Relaxed structures: Sr2AuIn7

In Sr2AuIn7, one Sr atom in 6 (next to 16 In) was replaced by Ba or Eu. All runs used one cell of 30 atoms, in which the atoms and the lattice relaxed.

Sr2AuIn7 (Cmm2), relaxed in PBEsol:
{"group": "Cmm2", "cell": {"a": 6.581, "b": 6.585, "c": 12.416}, "sites": [["Au", "2a", 0, 0, 0.3742], ["In", "2a", 0, 0, 0.5884], ["In", "2b", 0, 0.5, 0.1029], ["In", "2b", 0, 0.5, 0.8792], ["In", "4c", 0.25, 0.25, 0.2494], ["In", "4c", 0.25, 0.25, 0.7352], ["Sr", "2a", 0, 0, 0.994], ["Sr", "2b", 0, 0.5, 0.4785]]}

Sr2AuIn7 (Cmm2), relaxed in r2SCAN:
{"group": "Cmm2", "cell": {"a": 6.652, "b": 6.653, "c": 12.476}, "sites": [["Au", "2a", 0, 0, 0.6259], ["In", "2a", 0, 0, 0.411], ["In", "2b", 0, 0.5, 0.1214], ["In", "2b", 0, 0.5, 0.8967], ["In", "4c", 0.25, 0.25, 0.2647], ["In", "4c", 0.25, 0.25, 0.7508], ["Sr", "2a", 0, 0, 0.0063], ["Sr", "2b", 0, 0.5, 0.5212]]}

Ba substituting for Sr (next to 16 In) in Sr2AuIn7 (Cmm2), 1 in 6, relaxed in PBEsol:
{"group": "Cmm2", "cell": {"a": 6.623, "b": 19.862, "c": 12.353}, "sites": [["Au", "2a", 0, 0, 0.6278], ["Au", "4e", 0, 0.3339, 0.6267], ["Ba", "2a", 0, 0, 0.0066], ["In", "2a", 0, 0, 0.4121], ["In", "2b", 0, 0.5, 0.1222], ["In", "2b", 0, 0.5, 0.8953], ["In", "4c", 0.25, 0.25, 0.267], ["In", "4c", 0.25, 0.25, 0.7486], ["In", "4e", 0, 0.1685, 0.8962], ["In", "4e", 0, 0.1688, 0.1217], ["In", "4e", 0, 0.3343, 0.4117], ["In", "8f", 0.2486, 0.0836, 0.2645], ["In", "8f", 0.249, 0.084, 0.7508], ["Sr", "2b", 0, 0.5, 0.5214], ["Sr", "4e", 0, 0.1666, 0.5201], ["Sr", "4e", 0, 0.3336, 0.005]]}

Ba substituting for Sr (next to 16 In) in Sr2AuIn7 (Cmm2), 1 in 6, relaxed in r2SCAN:
{"group": "Cmm2", "cell": {"a": 6.697, "b": 20.084, "c": 12.418}, "sites": [["Au", "2a", 0, 0, 0.6283], ["Au", "4e", 0, 0.3337, 0.6268], ["Ba", "2a", 0, 0, 0.0066], ["In", "2a", 0, 0, 0.4117], ["In", "2b", 0, 0.5, 0.1232], ["In", "2b", 0, 0.5, 0.8947], ["In", "4c", 0.25, 0.25, 0.2666], ["In", "4c", 0.25, 0.25, 0.7488], ["In", "4e", 0, 0.1685, 0.8957], ["In", "4e", 0, 0.1687, 0.1224], ["In", "4e", 0, 0.334, 0.4112], ["In", "8f", 0.2488, 0.0837, 0.2648], ["In", "8f", 0.2492, 0.0841, 0.7505], ["Sr", "2b", 0, 0.5, 0.521], ["Sr", "4e", 0, 0.1666, 0.5199], ["Sr", "4e", 0, 0.3337, 0.0053]]}

Eu substituting for Sr (next to 16 In) in Sr2AuIn7 (Cmm2), 1 in 6, spin-polarized, relaxed in PBEsol:
{"group": "Cmm2", "cell": {"a": 6.57, "b": 19.692, "c": 12.408}, "sites": [["Au", "2a", 0, 0, 0.6255], ["Au", "4e", 0, 0.3329, 0.6258], ["Eu", "2a", 0, 0, 0.0052], ["In", "2a", 0, 0, 0.4116], ["In", "2b", 0, 0.5, 0.1199], ["In", "2b", 0, 0.5, 0.8979], ["In", "4c", 0.25, 0.25, 0.2634], ["In", "4c", 0.25, 0.25, 0.752], ["In", "4e", 0, 0.165, 0.1205], ["In", "4e", 0, 0.1652, 0.8976], ["In", "4e", 0, 0.3329, 0.4113], ["In", "8f", 0.2493, 0.4171, 0.2649], ["In", "8f", 0.2495, 0.417, 0.7507], ["Sr", "2b", 0, 0.5, 0.5209], ["Sr", "4e", 0, 0.1668, 0.5218], ["Sr", "4e", 0, 0.3327, 0.0063]]}

Eu substituting for Sr (next to 16 In) in Sr2AuIn7 (Cmm2), 1 in 6, spin-polarized, relaxed in r2SCAN:
{"group": "Cmm2", "cell": {"a": 6.64, "b": 19.917, "c": 12.469}, "sites": [["Au", "2a", 0, 0, 0.6258], ["Au", "4e", 0, 0.3331, 0.626], ["Eu", "2a", 0, 0, 0.0058], ["In", "2a", 0, 0, 0.4111], ["In", "2b", 0, 0.5, 0.1207], ["In", "2b", 0, 0.5, 0.8974], ["In", "4c", 0.25, 0.25, 0.2637], ["In", "4c", 0.25, 0.25, 0.7517], ["In", "4e", 0, 0.1655, 0.1212], ["In", "4e", 0, 0.1656, 0.8971], ["In", "4e", 0, 0.3331, 0.4108], ["In", "8f", 0.2496, 0.417, 0.2647], ["In", "8f", 0.2497, 0.4169, 0.7508], ["Sr", "2b", 0, 0.5, 0.5208], ["Sr", "4e", 0, 0.1667, 0.5213], ["Sr", "4e", 0, 0.3329, 0.0065]]}
